Relaxed surfaces of Sc3B3N (C2/m)

Miller indices refer to the conventional cell with roughly a = 5.4 Å, b = 9.4 Å, c = 6.3 Å, beta = 106.7°. A slab's termination, or an adsorbate's site, needn't be the most stable one. Unless it was free, the lattice is the bulk crystal's, which may come from another functional.

A (13-2) slab (30 B, 10 N and 30 Sc atoms), relaxed in PBEsol:
70
Lattice="7.7795 0 0 1.9037 9.21 0 0 0 24.3774" pbc="T T F"
Sc 4.982 8.577 7.622
B 5.328 0.496 7.703
B 5.994 3.564 7.705
B 6.598 6.652 7.701
N 1.893 1.208 7.797
Sc 3.767 2.327 7.797
Sc 4.444 5.58 7.793
N 3.159 7.35 7.791
Sc 8.366 3.006 7.886
Sc 9.023 6.221 7.889
Sc 1.956 9.2 7.916
B 6.856 4.991 8.135
B 6.21 1.916 8.162
B 7.433 8.075 8.217
B 7.939 4.761 9.629
B 7.258 1.71 9.675
B 8.513 7.853 9.669
Sc 5.055 0.605 10.033
Sc 1.913 1.255 10.021
N 3.785 2.41 9.985
Sc 5.593 3.645 9.957
N 4.427 5.5 9.981
Sc 6.303 6.66 10.021
Sc 3.151 7.3 10.013
Sc 2.582 4.272 10.094
B 7.527 0.053 10.34
B 8.79 6.186 10.329
B 8.119 3.134 10.358
B 1.342 2.922 11.847
B 2.666 9.045 11.823
B 1.988 5.998 11.852
Sc 7.613 4.888 12.143
Sc 8.17 7.917 12.063
N 5.056 0.562 12.196
Sc 6.952 1.711 12.155
Sc 3.763 2.37 12.234
Sc 4.425 5.547 12.223
N 6.321 6.696 12.182
Sc 5.11 8.551 12.314
B 1.609 1.26 12.525
B 2.255 4.336 12.53
B 2.835 7.423 12.555
B 2.587 1.072 14.049
B 3.258 4.124 14.019
B 3.85 7.205 14.037
Sc 1.015 2.986 14.283
Sc 6.322 6.653 14.345
Sc 5.074 0.598 14.356
N 6.95 1.759 14.396
Sc 5.784 3.613 14.42
N 7.592 4.848 14.392
Sc 1.685 6.003 14.357
Sc 2.35 9.168 14.364
B 3.438 2.497 14.748
B 4.119 5.548 14.703
B 4.767 8.615 14.708
B 4.521 2.267 16.242
B 5.166 5.343 16.215
B 5.847 8.393 16.16
Sc 2.354 1.037 16.489
Sc 3.011 4.253 16.491
Sc 3.545 7.268 16.462
Sc 6.933 1.678 16.584
Sc 7.609 4.931 16.581
N 1.705 6.05 16.58
N 2.342 9.118 16.586
B 4.779 0.606 16.676
B 5.383 3.694 16.673
B 6.049 6.763 16.674
Sc 8.298 7.892 16.755

A (201) slab (30 B, 10 N and 30 Sc atoms), relaxed in PBEsol:
70
Lattice="8.9577 0 0 4.0176 8.0063 0 0 0 24.3851" pbc="T T F"
Sc 7.924 4.889 7.631
B 7.078 2.53 7.71
B 5.436 5.191 7.71
B 12.704 7.839 7.717
Sc 9.465 2.266 7.798
N 10.062 4.365 7.805
N 8.414 7.036 7.805
Sc 6.27 7.444 7.798
Sc 5.016 1.167 7.897
Sc 3.293 3.96 7.897
Sc 10.557 6.514 7.92
B 7.409 0.884 8.172
B 5.791 3.573 8.207
B 4.113 6.226 8.172
B 4.824 2.976 9.634
B 6.501 0.315 9.68
B 3.198 5.669 9.68
Sc 0.082 0.051 9.972
N 9.505 2.191 9.991
Sc 7.345 2.636 10.029
Sc 10.082 4.314 10.027
Sc 5.651 5.383 10.029
Sc 8.377 7.076 10.027
N 6.222 7.513 9.991
Sc 2.708 1.671 10.092
B 5.164 1.345 10.334
B 3.518 4.012 10.334
B 10.86 6.701 10.376
B 9.95 6.139 11.821
B 4.316 0.828 11.857
B 2.675 3.486 11.857
Sc 5.156 3.182 12.059
Sc 6.718 0.529 12.155
Sc 9.49 2.239 12.23
N 7.312 2.667 12.193
N 5.663 5.339 12.193
Sc 3.486 5.767 12.155
Sc 6.257 7.477 12.23
Sc 7.819 4.825 12.326
B 10.3 4.52 12.528
B 8.659 7.179 12.528
B 3.025 1.867 12.564
B 2.116 1.305 14.009
B 9.457 3.994 14.051
B 7.811 6.661 14.051
Sc 10.268 6.336 14.293
N 6.753 0.493 14.394
Sc 4.598 0.93 14.358
Sc 7.325 2.624 14.356
Sc 2.893 3.693 14.358
Sc 5.63 5.37 14.356
N 3.47 5.815 14.394
Sc 12.893 7.955 14.413
B 9.778 2.337 14.705
B 6.474 7.691 14.705
B 8.152 5.03 14.752
B 8.862 1.781 16.214
B 7.184 4.433 16.178
B 5.566 7.122 16.214
Sc 2.418 1.492 16.465
Sc 9.682 4.046 16.488
Sc 7.959 6.839 16.488
Sc 6.705 0.563 16.587
N 4.561 0.971 16.58
N 2.913 3.642 16.58
Sc 3.51 5.741 16.587
B 0.272 0.168 16.668
B 7.54 2.815 16.675
B 5.898 5.476 16.675
Sc 5.052 3.117 16.754

A (021) slab (18 B, 6 N and 18 Sc atoms), relaxed in PBEsol:
42
Lattice="5.4292 0 0 0.8984 7.7275 0 0 0 25.1102" pbc="T T F"
Sc 3.734 0.773 7.522
Sc 4.626 3.995 7.813
B 3.732 6.204 7.774
B 5.362 6.27 7.815
N 5.409 1.901 8.131
Sc 1.868 7.653 8.495
B 0.942 5.31 8.847
B 2.706 5.263 8.79
Sc 1.752 2.911 9.04
N 2.709 0.981 9.393
B 3.622 4.301 10.039
Sc 4.478 6.716 9.981
B 5.438 4.373 10.093
Sc 4.49 2.058 10.192
Sc 1.846 5.688 11.163
B 0.909 3.34 11.281
B 2.715 3.408 11.342
Sc 1.86 1.043 11.486
N 3.608 6.785 11.948
Sc 4.551 4.803 12.321
B 3.624 2.433 12.555
B 5.418 2.431 12.555
Sc 4.491 0.061 12.789
N 0.903 5.807 13.162
Sc 1.753 3.821 13.625
B 0.898 1.456 13.769
B 2.704 1.525 13.829
Sc 2.666 6.904 13.947
Sc 4.552 2.806 14.918
B 3.605 0.492 15.017
B 5.42 0.563 15.071
Sc 5.462 5.876 15.129
N 0.904 3.883 15.717
Sc 1.861 1.953 16.07
B 1.806 7.329 16.32
B 3.569 7.282 16.263
Sc 2.644 4.939 16.615
N 3.633 2.963 16.979
Sc 4.416 0.869 17.297
B 4.579 6.321 17.296
B 0.779 6.388 17.336
Sc 5.309 4.091 17.588

A (11-1) slab (36 B, 12 N and 36 Sc atoms), relaxed in PBEsol:
84
Lattice="5.431 0 0 -1.8191 13.7666 0 0 0 27.4898" pbc="T T F"
B 1.971 8.336 7.705
B 3.523 8.288 7.683
Sc 2.776 10.467 8.103
Sc 1.02 3.359 8.171
Sc 0.135 6.637 8.295
Sc 1.92 13.591 8.363
N 1.702 5.279 8.822
B -0.869 8.929 8.83
B 0.884 8.91 8.844
N 3.606 12.393 8.798
B 2.775 2.036 8.986
B 4.488 2.029 8.995
Sc 0.966 0.436 9.54
Sc 3.552 4.259 9.533
Sc -0.061 11.199 9.484
Sc 2.751 7.222 9.606
N 4.547 6.15 10.166
B 1.815 9.605 10.249
N 0.909 13.066 10.172
B 0.005 2.711 10.305
B 1.81 2.67 10.335
B 3.61 9.57 10.274
Sc 0.854 4.936 10.807
Sc 2.67 11.836 10.778
Sc -0.064 8.046 11.028
Sc 3.575 1.161 11.11
B 0.899 10.283 11.643
B -0.91 10.365 11.612
B 4.529 3.41 11.703
B 2.714 3.491 11.671
Sc 0.053 12.591 12.218
Sc 3.685 5.708 12.25
Sc 0.936 1.907 12.522
Sc 2.745 8.788 12.488
N 2.708 0.707 13.044
N -0.909 7.592 13.036
B 3.616 11.045 13.033
B 1.811 11.072 13.008
B 0.008 4.194 13.058
B 1.812 4.171 13.077
Sc 0.861 6.461 13.704
Sc 2.668 13.327 13.676
Sc 3.658 2.578 13.814
Sc 0.034 9.444 13.786
N 0.005 1.431 14.446
B -0.917 11.733 14.413
B 0.886 11.71 14.432
B 4.515 4.833 14.481
B 2.71 4.86 14.457
N 1.804 8.312 14.453
Sc 1.777 0.231 14.968
Sc 3.58 7.117 15.002
Sc 2.64 10.196 15.24
Sc 0.841 3.313 15.271
B -0.005 5.621 15.847
B 3.611 12.414 15.819
B 1.796 12.495 15.787
B 1.805 5.54 15.878
Sc 4.57 0.977 16.38
Sc 0.958 7.858 16.462
Sc 3.656 4.069 16.712
Sc 0.04 10.969 16.683
B 2.716 6.334 17.216
B 4.511 6.299 17.241
B -0.915 13.235 17.155
B 0.889 13.194 17.185
N -0.015 2.839 17.318
N 1.779 9.754 17.324
Sc 1.748 1.702 17.95
Sc 3.575 8.682 17.884
Sc 0.956 4.705 18.006
Sc 2.773 11.646 17.957
B 3.657 0.109 18.495
B 5.37 0.102 18.504
B 0.011 6.995 18.646
N 2.72 3.511 18.692
B 1.764 6.975 18.66
N -0.808 10.626 18.667
Sc 4.406 2.313 19.127
Sc 0.76 9.267 19.195
Sc -0.125 12.545 19.318
Sc 3.55 5.437 19.387
B 2.803 7.617 19.807
B 4.354 7.568 19.785
